Relaxed structures from a DFT study of the asymmetric 50.1° grain boundary (2 -3 0)/(-2 8 -7) (Σ39) in bcc Mo

They can include metastable forms and reference structures, such as a clean host or a free molecule. Learned potentials proposed many of the starting structures, and made any amorphous part.

A form of the boundary (Mo211), relaxed in r2SCAN:
211
Lattice="9.4523 0 0.0099 -3.1508 11.3603 -0.0023 -3.435 -5.4954 31.2312" pbc="T T T"
Mo 0.031 5.684 0.007
Mo 1.587 3.497 0.438
Mo 7.889 3.505 0.443
Mo 4.742 3.489 0.455
Mo 0.019 1.318 0.881
Mo 3.168 1.317 0.887
Mo 6.317 1.309 0.892
Mo -1.572 10.483 1.298
Mo 1.564 10.487 1.319
Mo 4.715 10.489 1.311
Mo -0.018 8.319 1.732
Mo 3.129 8.309 1.736
Mo 6.282 8.309 1.736
Mo 1.562 6.117 2.148
Mo -1.593 6.106 2.183
Mo 4.724 6.105 2.181
Mo 0.027 3.938 2.642
Mo 3.186 3.939 2.629
Mo 6.337 3.938 2.653
Mo 1.622 1.76 3.048
Mo 4.765 1.752 3.079
Mo 7.914 1.809 3.05
Mo 0.025 -0.445 3.446
Mo 6.256 -0.472 3.5
Mo 3.16 -0.431 3.526
Mo -1.641 8.742 3.916
Mo 1.5 8.736 3.952
Mo 4.663 8.728 3.955
Mo 3.061 6.553 4.249
Mo -0.089 6.569 4.254
Mo 6.241 6.551 4.301
Mo 1.716 4.39 4.834
Mo 4.893 4.334 4.952
Mo -1.432 4.371 5.076
Mo 6.457 2.186 5.229
Mo 3.312 2.259 5.23
Mo 0.18 2.29 5.251
Mo 7.953 -0.011 5.397
Mo 1.602 -0.057 5.576
Mo 4.676 -0.072 5.747
Mo -0.225 9.099 6.219
Mo 4.432 6.777 6.3
Mo 2.886 8.976 6.326
Mo -3.407 9.225 6.289
Mo 1.205 6.72 6.357
Mo -1.935 7.079 6.43
Mo 6.752 0.109 7.466
Mo -0.014 0.757 7.501
Mo 2.619 1.464 7.539
Mo 5.21 2.342 7.527
Mo -1.539 2.976 7.621
Mo 1.105 3.734 7.643
Mo 3.717 4.485 7.746
Mo 6.398 5.123 7.996
Mo -0.375 5.795 8.287
Mo 2.382 6.678 8.526
Mo 4.999 7.444 8.603
Mo -1.868 8.137 8.742
Mo 0.733 8.823 8.739
Mo 3.299 9.529 9.095
Mo -0.403 -1.106 9.204
Mo 2.226 -0.413 9.23
Mo 4.775 0.378 9.454
Mo 7.426 1.164 9.697
Mo 0.607 1.862 9.768
Mo 3.228 2.602 9.838
Mo 5.859 3.339 9.97
Mo -0.931 4.025 10.124
Mo 1.713 4.739 10.282
Mo 4.353 5.468 10.429
Mo -2.47 6.197 10.575
Mo 0.167 6.935 10.728
Mo 2.792 7.664 10.916
Mo -4.032 8.378 11.063
Mo -1.407 9.113 11.166
Mo 4.332 -1.514 11.314
Mo 6.958 -0.78 11.507
Mo 0.14 -0.057 11.624
Mo 2.741 0.679 11.75
Mo 5.343 1.416 11.904
Mo -1.462 2.148 12.064
Mo 1.172 2.869 12.193
Mo 3.8 3.587 12.329
Mo -3.017 4.314 12.474
Mo -0.388 5.047 12.623
Mo 2.243 5.774 12.769
Mo 4.878 6.493 12.919
Mo -1.943 7.224 13.066
Mo 0.671 7.959 13.213
Mo 3.291 8.683 13.375
Mo -0.381 -1.95 13.516
Mo 2.239 -1.218 13.65
Mo 4.851 -0.481 13.799
Mo -1.972 0.251 13.942
Mo 0.662 0.973 14.088
Mo 3.284 1.699 14.237
Mo 5.908 2.433 14.383
Mo -0.916 3.158 14.527
Mo 1.713 3.879 14.669
Mo 4.338 4.611 14.812
Mo -2.487 5.338 14.959
Mo 0.142 6.063 15.103
Mo 2.766 6.79 15.251
Mo -4.056 7.521 15.396
Mo -1.434 8.251 15.544
Mo 4.333 -2.383 15.691
Mo 6.955 -1.653 15.839
Mo 0.133 -0.922 15.984
Mo 2.757 -0.195 16.132
Mo 5.386 0.53 16.276
Mo -1.439 1.257 16.424
Mo 1.187 1.988 16.566
Mo 3.816 2.71 16.708
Mo -3.009 3.435 16.852
Mo -0.385 4.168 16.999
Mo 2.237 4.895 17.148
Mo 4.871 5.616 17.293
Mo -1.951 6.348 17.436
Mo 0.66 7.085 17.585
Mo 3.28 7.818 17.719
Mo -0.391 -2.816 17.86
Mo 2.229 -2.092 18.022
Mo 4.842 -1.356 18.169
Mo -1.979 -0.626 18.316
Mo 0.656 0.093 18.466
Mo 3.287 0.821 18.612
Mo 5.916 1.554 18.761
Mo -0.901 2.28 18.906
Mo 1.727 2.999 19.042
Mo 4.361 3.719 19.172
Mo -2.444 4.452 19.331
Mo 0.158 5.189 19.485
Mo 2.759 5.924 19.611
Mo -4.059 6.648 19.728
Mo -1.433 7.382 19.921
Mo 4.306 -3.245 20.069
Mo 6.931 -2.511 20.172
Mo 0.107 -1.796 20.319
Mo 2.732 -1.067 20.507
Mo 5.369 -0.329 20.661
Mo -1.454 0.4 20.806
Mo 1.186 1.129 20.954
Mo 3.83 1.843 21.111
Mo -2.96 2.529 21.265
Mo -0.329 3.266 21.397
Mo 2.292 4.006 21.467
Mo -4.527 4.704 21.539
Mo -1.876 5.49 21.781
Mo 0.673 6.28 22.006
Mo 3.302 6.973 22.031
Mo -0.4 -3.661 22.14
Mo 2.166 -2.955 22.496
Mo 4.767 -2.269 22.494
Mo -2.1 -1.576 22.632
Mo 0.517 -0.811 22.709
Mo 3.274 0.073 22.948
Mo -3.499 0.745 23.239
Mo -0.818 1.383 23.489
Mo 1.794 2.134 23.592
Mo 4.439 2.891 23.614
Mo -2.31 3.526 23.709
Mo 0.28 4.403 23.696
Mo 2.913 5.111 23.734
Mo -3.853 5.759 23.77
Mo 4.834 -1.212 24.805
Mo 6.306 -3.357 24.946
Mo 0.013 -3.109 24.91
Mo -1.533 -0.909 24.936
Mo 1.694 -0.852 24.878
Mo 3.124 -3.232 25.016
Mo -1.777 5.94 25.488
Mo 1.297 5.924 25.66
Mo -5.054 5.879 25.838
Mo -0.413 3.608 26.005
Mo 2.719 3.578 25.984
Mo -3.557 3.682 26.006
Mo 4.331 1.497 26.159
Mo -1.994 1.534 26.284
Mo 1.184 1.477 26.402
Mo -3.341 -0.683 26.934
Mo -0.161 -0.686 26.987
Mo 2.988 -0.701 26.981
Mo -1.764 -2.86 27.28
Mo 1.399 -2.868 27.284
Mo 4.54 -2.874 27.319
Mo -3.357 6.34 27.735
Mo -0.261 6.299 27.709
Mo 2.874 6.312 27.789
Mo -5.015 4.058 28.185
Mo -1.866 4.115 28.156
Mo 1.277 4.108 28.187
Mo -3.437 1.93 28.582
Mo -0.287 1.928 28.607
Mo 2.872 1.929 28.593
Mo -1.825 -0.238 29.054
Mo 1.337 -0.249 29.088
Mo 4.492 -0.238 29.053
Mo 2.917 -2.451 29.503
Mo -3.383 -2.441 29.499
Mo -0.23 -2.441 29.499
Mo -1.816 -4.621 29.924
Mo 1.335 -4.62 29.917
Mo 4.471 -4.615 29.938
Mo -3.418 4.559 30.343
Mo -0.269 4.55 30.349
Mo 2.88 4.55 30.354
Mo -4.99 2.363 30.793
Mo -1.843 2.379 30.78
Mo 1.312 2.37 30.797
Mo -0.284 0.185 31.231
Mo 2.868 0.183 31.228

A form of the boundary (Mo222), relaxed in r2SCAN:
222
Lattice="9.4523 0 0.0035 -3.1508 11.3603 0.0025 -3.6949 -2.1189 32.8354" pbc="T T T"
Mo 0 0 0
Mo -0.002 11.358 0.003
Mo -1.588 9.19 0.431
Mo 1.568 9.186 0.423
Mo 4.718 9.191 0.414
Mo 6.3 6.995 0.849
Mo -0.002 6.995 0.861
Mo 3.147 6.993 0.858
Mo 1.585 4.799 1.327
Mo 4.731 4.804 1.313
Mo 7.886 4.799 1.317
Mo 0.015 2.609 1.775
Mo 3.165 2.613 1.774
Mo 6.315 2.615 1.764
Mo 1.568 0.443 2.22
Mo 4.725 0.44 2.193
Mo 7.878 0.437 2.211
Mo -0.024 9.645 2.615
Mo 3.136 9.646 2.598
Mo 6.285 9.642 2.611
Mo -1.579 7.426 3.021
Mo 1.557 7.424 3.022
Mo 4.713 7.438 2.999
Mo 0.045 5.247 3.499
Mo 3.18 5.235 3.496
Mo 6.338 5.244 3.468
Mo 7.922 3.044 3.934
Mo 4.763 3.054 3.923
Mo 1.616 3.059 3.966
Mo 3.118 0.875 4.426
Mo 6.324 0.881 4.424
Mo -0.036 0.859 4.494
Mo -1.639 10.076 4.839
Mo 1.508 10.067 4.765
Mo 4.665 10.084 4.839
Mo -0.053 7.862 5.117
Mo 3.074 7.875 5.075
Mo 6.225 7.858 5.074
Mo -1.422 5.643 5.735
Mo 4.878 5.682 5.656
Mo 1.733 5.706 5.852
Mo 0.166 3.508 6.033
Mo 6.493 3.558 6.04
Mo 3.306 3.589 6.097
Mo 4.795 1.261 6.449
Mo 1.376 1.31 6.722
Mo 2.956 10.349 7.044
Mo 4.398 8.014 7.15
Mo -1.809 8.052 7.104
Mo -3.341 10.265 7.128
Mo 7.778 1.048 7.178
Mo 1.235 8.361 7.224
Mo -0.231 10.561 7.151
Mo 3.268 2.087 8.304
Mo 5.867 2.858 8.345
Mo -0.938 3.603 8.293
Mo 1.69 4.276 8.4
Mo 4.368 5.067 8.443
Mo -2.464 5.789 8.555
Mo 0.197 6.431 8.755
Mo 2.871 7.108 9.07
Mo 5.65 8.012 9.288
Mo -1.202 8.782 9.366
Mo 1.415 9.437 9.501
Mo 4.044 10.177 9.481
Mo 0.299 -0.362 9.621
Mo 2.888 0.226 9.924
Mo 5.528 0.902 9.947
Mo -1.335 1.702 10.117
Mo 1.232 2.455 10.31
Mo 3.885 3.203 10.555
Mo 6.509 3.922 10.618
Mo -0.324 4.646 10.723
Mo 2.325 5.335 10.886
Mo 4.983 6.08 11.048
Mo -1.826 6.793 11.176
Mo 0.794 7.522 11.332
Mo 3.438 8.255 11.491
Mo -3.39 9.02 11.628
Mo -0.768 9.718 11.775
Mo 1.877 10.446 11.896
Mo 7.634 -0.181 12.014
Mo 0.784 0.554 12.182
Mo 3.414 1.268 12.349
Mo 6.039 1.999 12.465
Mo -0.811 2.731 12.619
Mo 1.799 3.464 12.783
Mo 4.443 4.193 12.937
Mo -2.379 4.912 13.073
Mo 0.252 5.638 13.213
Mo 2.878 6.37 13.371
Mo 5.518 7.103 13.514
Mo -1.312 7.829 13.652
Mo 1.32 8.556 13.803
Mo 3.948 9.288 13.94
Mo -2.886 10.02 14.088
Mo 2.893 -0.62 14.24
Mo 5.519 0.107 14.37
Mo -1.318 0.844 14.517
Mo 1.306 1.57 14.659
Mo 3.936 2.3 14.809
Mo 6.562 3.024 14.96
Mo -0.268 3.754 15.107
Mo 2.359 4.483 15.26
Mo 4.985 5.21 15.404
Mo -1.842 5.941 15.548
Mo 0.781 6.666 15.695
Mo 3.41 7.397 15.84
Mo -3.415 8.122 15.986
Mo -0.789 8.851 16.129
Mo 1.839 9.577 16.276
Mo -1.841 -1.054 16.419
Mo 0.78 -0.325 16.561
Mo 3.408 0.401 16.709
Mo 6.034 1.13 16.851
Mo -0.791 1.855 16.997
Mo 1.837 2.586 17.142
Mo 4.461 3.312 17.289
Mo -2.366 4.042 17.434
Mo 0.26 4.769 17.578
Mo 2.887 5.498 17.73
Mo -3.944 6.228 17.878
Mo -1.317 6.952 18.028
Mo 1.312 7.682 18.179
Mo 3.936 8.408 18.32
Mo -2.9 9.145 18.467
Mo -0.274 9.872 18.597
Mo 5.505 -0.768 18.75
Mo -1.33 -0.036 18.897
Mo 1.299 0.696 19.035
Mo 3.931 1.423 19.185
Mo -2.899 2.149 19.324
Mo -0.259 2.882 19.467
Mo 2.367 3.614 19.624
Mo 4.998 4.34 19.765
Mo -1.824 5.059 19.9
Mo 0.819 5.788 20.054
Mo 3.429 6.522 20.218
Mo -3.421 7.253 20.372
Mo -0.796 7.984 20.488
Mo 1.835 8.698 20.656
Mo -5.016 9.433 20.823
Mo 0.742 -1.193 20.941
Mo 3.387 -0.466 21.063
Mo 6.009 0.232 21.209
Mo -0.82 0.997 21.347
Mo 1.825 1.73 21.505
Mo 4.445 2.459 21.661
Mo -2.365 3.172 21.79
Mo 0.294 3.917 21.951
Mo 2.943 4.606 22.114
Mo -3.891 5.33 22.22
Mo -1.266 6.049 22.283
Mo 1.387 6.797 22.527
Mo 3.954 7.551 22.721
Mo -2.909 8.35 22.891
Mo -0.269 9.026 22.913
Mo 2.32 9.614 23.217
Mo 1.203 -0.185 23.336
Mo -1.425 -0.925 23.356
Mo 3.82 0.47 23.471
Mo -3.032 1.24 23.55
Mo -0.252 2.144 23.768
Mo 2.422 2.822 24.082
Mo 5.083 3.463 24.282
Mo -1.75 4.185 24.394
Mo 0.928 4.976 24.437
Mo 3.557 5.649 24.544
Mo -3.248 6.394 24.492
Mo -0.65 7.165 24.533
Mo 1.384 0.891 25.613
Mo 2.85 -1.309 25.687
Mo 5.959 -1.013 25.709
Mo -1.779 1.238 25.688
Mo 4.428 1.2 25.733
Mo -5.159 8.204 25.659
Mo -0.338 -1.097 25.794
Mo 1.243 7.942 26.115
Mo -2.176 7.991 26.388
Mo -0.687 5.663 26.74
Mo -3.874 5.694 26.798
Mo 2.453 5.744 26.804
Mo 0.886 3.546 26.985
Mo 4.041 3.609 27.102
Mo -2.26 3.57 27.182
Mo 2.672 1.39 27.72
Mo -3.606 1.395 27.763
Mo -0.456 1.378 27.762
Mo -2.047 -0.832 27.998
Mo 4.257 -0.824 27.999
Mo 1.111 -0.815 28.073
Mo 2.654 8.393 28.344
Mo -3.705 8.371 28.413
Mo -0.5 8.378 28.411
Mo -5.304 6.208 28.904
Mo -2.144 6.198 28.914
Mo 1.003 6.193 28.871
Mo -0.562 4.017 29.341
Mo 2.574 4.005 29.338
Mo -3.719 4.008 29.369
Mo -2.095 1.814 29.838
Mo 1.061 1.828 29.815
Mo 4.198 1.826 29.817
Mo -3.666 -0.39 30.226
Mo -0.518 -0.394 30.239
Mo 2.643 -0.393 30.223
Mo -5.259 8.815 30.627
Mo -2.107 8.812 30.645
Mo 1.051 8.809 30.618
Mo -3.696 6.638 31.074
Mo -0.546 6.639 31.063
Mo 2.604 6.643 31.062
Mo -2.112 4.448 31.524
Mo -5.267 4.453 31.52
Mo 1.034 4.453 31.511
Mo -3.681 2.257 31.989
Mo -0.529 2.259 31.979
Mo 2.621 2.257 31.977
Mo -2.1 0.061 32.424
Mo 1.051 0.066 32.414
Mo 4.207 0.062 32.407
Mo 2.621 -2.106 32.834

A form of the boundary (Mo207), relaxed in r2SCAN:
207
Lattice="9.4523 0 0.005 -3.1508 11.3603 -0.0119 -2.2356 2.642 30.6373" pbc="T T T"
Mo -2.37 10.266 0.21
Mo 0.783 10.271 0.222
Mo 3.943 10.273 0.201
Mo -0.793 8.087 0.63
Mo 2.359 8.086 0.631
Mo 5.518 8.086 0.625
Mo 0.796 5.891 1.11
Mo 3.945 5.897 1.085
Mo 7.1 5.895 1.088
Mo 5.53 3.714 1.541
Mo -0.773 3.704 1.561
Mo 2.376 3.714 1.552
Mo 0.783 1.538 2.013
Mo 3.93 1.535 1.984
Mo 7.1 1.526 1.995
Mo -0.815 10.73 2.395
Mo 2.347 10.732 2.374
Mo 5.502 10.737 2.396
Mo -2.37 8.515 2.804
Mo 0.76 8.513 2.803
Mo 3.92 8.522 2.77
Mo 5.551 6.334 3.246
Mo -0.746 6.33 3.274
Mo 2.392 6.338 3.264
Mo 7.142 4.135 3.729
Mo 3.98 4.151 3.702
Mo 0.837 4.163 3.753
Mo 2.326 1.97 4.211
Mo 5.535 1.966 4.162
Mo 8.65 1.945 4.315
Mo 3.868 11.147 4.596
Mo -2.436 11.188 4.648
Mo 0.709 11.155 4.551
Mo 5.426 8.947 4.844
Mo 2.267 8.958 4.845
Mo -0.855 8.942 4.891
Mo 4.083 6.788 5.424
Mo 7.265 6.723 5.547
Mo 0.929 6.792 5.652
Mo -0.595 4.58 5.831
Mo 5.701 4.67 5.839
Mo 2.564 4.706 5.895
Mo 4.036 2.33 6.178
Mo 7.006 2.271 6.531
Mo 2.113 11.435 6.823
Mo -2.65 9.132 6.881
Mo 3.554 9.103 6.936
Mo 5.214 11.289 6.926
Mo 0.386 9.479 7.004
Mo -1.119 11.685 6.96
Mo -0.008 2.447 7.455
Mo 2.401 3.102 7.948
Mo 5.026 3.882 8.12
Mo 7.665 4.695 8.076
Mo 0.876 5.369 8.182
Mo 3.527 6.121 8.207
Mo 6.143 6.856 8.333
Mo -0.647 7.497 8.525
Mo 2.02 8.182 8.838
Mo 4.792 9.053 9.078
Mo -2.045 9.834 9.151
Mo 0.549 10.51 9.28
Mo 3.176 11.204 9.291
Mo -3.692 11.994 9.449
Mo 2.045 1.291 9.682
Mo 4.667 1.962 9.742
Mo 7.273 2.739 9.867
Mo 0.392 3.522 10.084
Mo 3.028 4.242 10.296
Mo 5.665 4.975 10.381
Mo -1.164 5.699 10.493
Mo 1.483 6.392 10.656
Mo 4.131 7.117 10.816
Mo -2.672 7.843 10.957
Mo -0.054 8.573 11.106
Mo 2.589 9.313 11.267
Mo 5.218 10.058 11.427
Mo -1.616 10.772 11.568
Mo 1.022 11.501 11.681
Mo 3.634 12.234 11.793
Mo -0.059 1.607 11.956
Mo 2.559 2.329 12.119
Mo 5.187 3.052 12.242
Mo 7.794 3.78 12.386
Mo 0.962 4.519 12.557
Mo 3.598 5.246 12.708
Mo 6.228 5.966 12.838
Mo -0.591 6.69 12.986
Mo 2.037 7.425 13.14
Mo 4.675 8.158 13.284
Mo -2.152 8.879 13.433
Mo 0.478 9.608 13.582
Mo 3.101 10.344 13.722
Mo -3.732 11.076 13.871
Mo -1.106 11.794 14.017
Mo 1.52 12.52 14.146
Mo 7.292 1.895 14.29
Mo 0.459 2.625 14.441
Mo 3.09 3.347 14.587
Mo 5.714 4.072 14.734
Mo -1.119 4.807 14.88
Mo 1.507 5.533 15.032
Mo 4.142 6.257 15.176
Mo -2.685 6.987 15.32
Mo -0.06 7.717 15.465
Mo 2.575 8.441 15.609
Mo 5.202 9.168 15.761
Mo -1.632 9.903 15.906
Mo 0.992 10.628 16.054
Mo 3.623 11.35 16.199
Mo -3.21 12.08 16.351
Mo 2.563 1.455 16.495
Mo 5.188 2.18 16.624
Mo 7.814 2.899 16.77
Mo 0.981 3.63 16.919
Mo 3.604 4.367 17.059
Mo 6.234 5.096 17.208
Mo -0.593 5.817 17.356
Mo 2.046 6.55 17.501
Mo 4.673 7.285 17.655
Mo -2.146 8.008 17.803
Mo 0.484 8.729 17.933
Mo 3.12 9.456 18.084
Mo -3.712 10.194 18.255
Mo -1.105 10.923 18.399
Mo 1.523 11.646 18.522
Mo 4.141 12.367 18.685
Mo 0.448 1.741 18.848
Mo 3.06 2.474 18.96
Mo 5.698 3.203 19.073
Mo -1.136 3.916 19.214
Mo 1.493 4.662 19.374
Mo 4.136 5.402 19.535
Mo 6.754 6.131 19.684
Mo -0.049 6.858 19.824
Mo 2.599 7.583 19.985
Mo 5.246 8.276 20.148
Mo -1.583 9 20.259
Mo 1.054 9.733 20.345
Mo 3.69 10.453 20.557
Mo -3.191 11.236 20.774
Mo -0.585 12.012 20.899
Mo 2.038 12.684 20.958
Mo 7.774 1.98 21.192
Mo 0.906 2.771 21.35
Mo 3.533 3.465 21.361
Mo 6.128 4.141 21.49
Mo -0.71 4.922 21.563
Mo 2.062 5.793 21.803
Mo 4.73 6.478 22.116
Mo -2.06 7.119 22.308
Mo 0.556 7.853 22.433
Mo 3.206 8.606 22.459
Mo -0.944 10.092 22.521
Mo -3.583 9.28 22.565
Mo 1.681 10.872 22.693
Mo 4.09 11.528 23.186
Mo 3.696 4.496 23.637
Mo 5.202 2.29 23.681
Mo -1.132 2.686 23.715
Mo 0.528 4.872 23.705
Mo 1.97 2.539 23.818
Mo 6.732 4.843 23.76
Mo -2.924 11.703 24.11
Mo 0.046 11.645 24.462
Mo 1.519 9.269 24.745
Mo -1.619 9.305 24.802
Mo 4.677 9.394 24.809
Mo 3.153 7.182 24.988
Mo -3.183 7.252 25.094
Mo -0.001 7.187 25.217
Mo 4.937 5.033 25.75
Mo -1.344 5.027 25.797
Mo 1.815 5.016 25.796
Mo 0.214 2.828 26.044
Mo 6.518 2.787 25.993
Mo 3.373 2.819 26.089
Mo -4.568 12.03 26.326
Mo 1.756 12.005 26.43
Mo -1.453 12.009 26.478
Mo -3.06 9.84 26.912
Mo 0.102 9.824 26.939
Mo 3.245 9.812 26.888
Mo -1.469 7.641 27.395
Mo 1.69 7.636 27.376
Mo 4.828 7.645 27.366
Mo 3.322 5.462 27.838
Mo 6.452 5.459 27.837
Mo 0.163 5.453 27.87
Mo -1.42 3.238 28.245
Mo 4.897 3.245 28.246
Mo 1.735 3.242 28.267
Mo -3.018 12.449 28.646
Mo 3.299 12.437 28.627
Mo 0.152 12.44 28.657
Mo -1.448 10.261 29.1
Mo 1.706 10.261 29.089
Mo 4.855 10.271 29.08
Mo 3.286 8.083 29.531
Mo -3.018 8.08 29.553
Mo 0.137 8.078 29.556
Mo -1.436 5.888 30.016
Mo 1.723 5.889 30.01
Mo 4.875 5.888 30.011
Mo 0.139 3.702 30.44
Mo 3.299 3.703 30.419
Mo 6.452 3.708 30.431

A form of the boundary (Mo209), relaxed in r2SCAN:
209
Lattice="9.4523 0 0.0001 -3.1508 11.3603 0.0132 -3.0222 3.9504 30.9682" pbc="T T T"
Mo -2.364 10.268 0.211
Mo 0.786 10.269 0.206
Mo 3.938 10.267 0.223
Mo -0.789 8.084 0.635
Mo 2.365 8.085 0.636
Mo 5.515 8.083 0.639
Mo 0.791 5.9 1.083
Mo 3.945 5.894 1.097
Mo 7.097 5.895 1.1
Mo -0.775 3.71 1.549
Mo 2.375 3.715 1.542
Mo 5.526 3.707 1.562
Mo 0.785 1.531 1.968
Mo 3.942 1.53 1.987
Mo 7.081 1.537 2.001
Mo -0.802 10.732 2.382
Mo 2.351 10.729 2.396
Mo 5.494 10.728 2.403
Mo -2.381 8.514 2.813
Mo 0.772 8.519 2.786
Mo 3.935 8.513 2.816
Mo -0.767 6.338 3.271
Mo 2.392 6.336 3.259
Mo 5.549 6.339 3.277
Mo 3.976 4.14 3.723
Mo 0.818 4.162 3.7
Mo 7.126 4.161 3.743
Mo 2.38 1.978 4.184
Mo 8.631 1.965 4.196
Mo 5.494 1.948 4.255
Mo -2.42 11.161 4.555
Mo 0.73 11.157 4.594
Mo 3.884 11.164 4.628
Mo 5.466 8.949 4.929
Mo -0.86 8.966 4.874
Mo 2.292 8.955 4.867
Mo 4.103 6.742 5.539
Mo 0.927 6.782 5.463
Mo -2.219 6.807 5.635
Mo 5.679 4.605 5.822
Mo -0.65 4.674 5.862
Mo 2.522 4.686 5.862
Mo 0.839 2.362 6.199
Mo 3.907 2.307 6.513
Mo 6.964 2.407 6.494
Mo -0.973 11.497 6.825
Mo 0.478 9.158 6.944
Mo 3.688 9.157 6.905
Mo 2.155 11.43 6.878
Mo 5.294 11.635 6.939
Mo -2.66 9.466 7.017
Mo -0.603 3.124 8.11
Mo 4.63 4.622 8.108
Mo 2.021 3.802 8.154
Mo 7.261 5.29 8.187
Mo 0.509 6.065 8.207
Mo 3.104 6.796 8.342
Mo 5.766 7.461 8.507
Mo -1.026 8.114 8.832
Mo 1.755 9.019 9.063
Mo 4.391 9.786 9.165
Mo -2.454 10.47 9.295
Mo 0.168 11.186 9.271
Mo 2.737 11.977 9.444
Mo 8.463 1.242 9.711
Mo 1.637 1.917 9.801
Mo 4.252 2.69 9.903
Mo 6.803 3.462 10.102
Mo 0.015 4.219 10.353
Mo 2.635 4.933 10.409
Mo 5.256 5.657 10.511
Mo -1.551 6.351 10.661
Mo 1.109 7.091 10.826
Mo 3.751 7.803 10.961
Mo 6.373 8.528 11.115
Mo -0.437 9.265 11.266
Mo 2.189 10.028 11.415
Mo 4.816 10.726 11.575
Mo -1.998 11.45 11.701
Mo 0.611 12.188 11.813
Mo 6.368 1.56 11.977
Mo -0.464 2.28 12.154
Mo 2.169 3.008 12.268
Mo 4.768 3.74 12.411
Mo 7.38 4.473 12.576
Mo 0.568 5.204 12.73
Mo 3.201 5.925 12.862
Mo 5.832 6.648 12.997
Mo -0.993 7.38 13.151
Mo 1.644 8.111 13.296
Mo 4.271 8.837 13.44
Mo -2.544 9.563 13.593
Mo 0.08 10.295 13.731
Mo 2.697 11.028 13.877
Mo -4.128 11.751 14.035
Mo -1.502 12.479 14.166
Mo 4.264 1.851 14.311
Mo 6.882 2.581 14.457
Mo 0.064 3.31 14.611
Mo 2.687 4.034 14.76
Mo 5.305 4.763 14.901
Mo -1.521 5.491 15.053
Mo 1.109 6.22 15.193
Mo 3.738 6.946 15.337
Mo -3.086 7.673 15.482
Mo -0.458 8.401 15.626
Mo 2.171 9.127 15.771
Mo 4.801 9.856 15.911
Mo -2.025 10.583 16.062
Mo 0.593 11.313 16.204
Mo 3.216 12.037 16.353
Mo -3.603 12.766 16.506
Mo 2.166 2.136 16.639
Mo 4.782 2.868 16.797
Mo -2.045 3.595 16.929
Mo 0.583 4.319 17.087
Mo 3.199 5.052 17.233
Mo 5.824 5.783 17.371
Mo -0.992 6.51 17.524
Mo 1.635 7.235 17.668
Mo 4.273 7.967 17.813
Mo -2.553 8.698 17.967
Mo 0.079 9.421 18.102
Mo 2.712 10.142 18.233
Mo -4.1 10.874 18.387
Mo -1.488 11.606 18.553
Mo 1.111 12.339 18.695
Mo 3.744 13.067 18.81
Mo 0.063 2.426 18.973
Mo 2.669 3.158 19.151
Mo 5.278 3.897 19.263
Mo -1.536 4.621 19.388
Mo 1.09 5.319 19.548
Mo 3.717 6.082 19.697
Mo -3.093 6.819 19.849
Mo -0.471 7.544 20.003
Mo 2.171 8.256 20.138
Mo 4.831 8.996 20.302
Mo -1.977 9.689 20.453
Mo 0.645 10.414 20.555
Mo 3.264 11.128 20.611
Mo -3.523 11.885 20.862
Mo -0.972 12.657 21.061
Mo -2.032 2.745 21.24
Mo 1.643 13.43 21.163
Mo 0.543 3.37 21.52
Mo 3.112 4.161 21.692
Mo 5.734 4.876 21.669
Mo -1.111 5.56 21.799
Mo 1.525 6.327 21.9
Mo 4.306 7.232 22.131
Mo -2.487 7.885 22.457
Mo 0.175 8.551 22.621
Mo 2.771 9.282 22.757
Mo -3.981 10.057 22.777
Mo 1.259 11.544 22.809
Mo -1.35 10.725 22.855
Mo 3.883 12.223 22.854
Mo 5.939 5.88 23.947
Mo -2.014 3.712 24.025
Mo 2.802 6.189 24.019
Mo 4.253 3.849 24.139
Mo 1.125 3.917 24.085
Mo -0.409 6.19 24.059
Mo -3.684 12.939 24.47
Mo -0.628 13.039 24.45
Mo 2.441 12.985 24.765
Mo -2.4 10.742 25.141
Mo 0.757 10.661 25.101
Mo 3.93 10.673 25.102
Mo 5.499 8.54 25.328
Mo -0.823 8.604 25.425
Mo 2.353 8.564 25.5
Mo -2.186 6.397 26.035
Mo 0.988 6.392 26.097
Mo 4.14 6.381 26.09
Mo -0.604 4.183 26.336
Mo 2.55 4.189 26.369
Mo 5.7 4.186 26.409
Mo -2.214 13.398 26.709
Mo -5.351 13.382 26.767
Mo 0.9 13.368 26.78
Mo -3.846 11.185 27.221
Mo -0.696 11.206 27.241
Mo 2.462 11.185 27.263
Mo -2.269 9.007 27.686
Mo 0.887 9.011 27.705
Mo 4.047 9.009 27.693
Mo -0.655 6.834 28.148
Mo 2.508 6.827 28.178
Mo 5.661 6.832 28.151
Mo -2.214 4.618 28.561
Mo 0.929 4.617 28.567
Mo 4.082 4.614 28.582
Mo -3.801 13.81 28.962
Mo -0.663 13.816 28.977
Mo 2.495 13.815 28.995
Mo -2.246 11.64 29.402
Mo 0.905 11.631 29.421
Mo 4.055 11.636 29.414
Mo 2.489 9.447 29.881
Mo -3.817 9.451 29.864
Mo -0.666 9.453 29.867
Mo -2.235 7.264 30.324
Mo 0.915 7.262 30.327
Mo 4.069 7.263 30.329
Mo -0.658 5.079 30.741
Mo 2.494 5.078 30.757
Mo 5.644 5.079 30.753
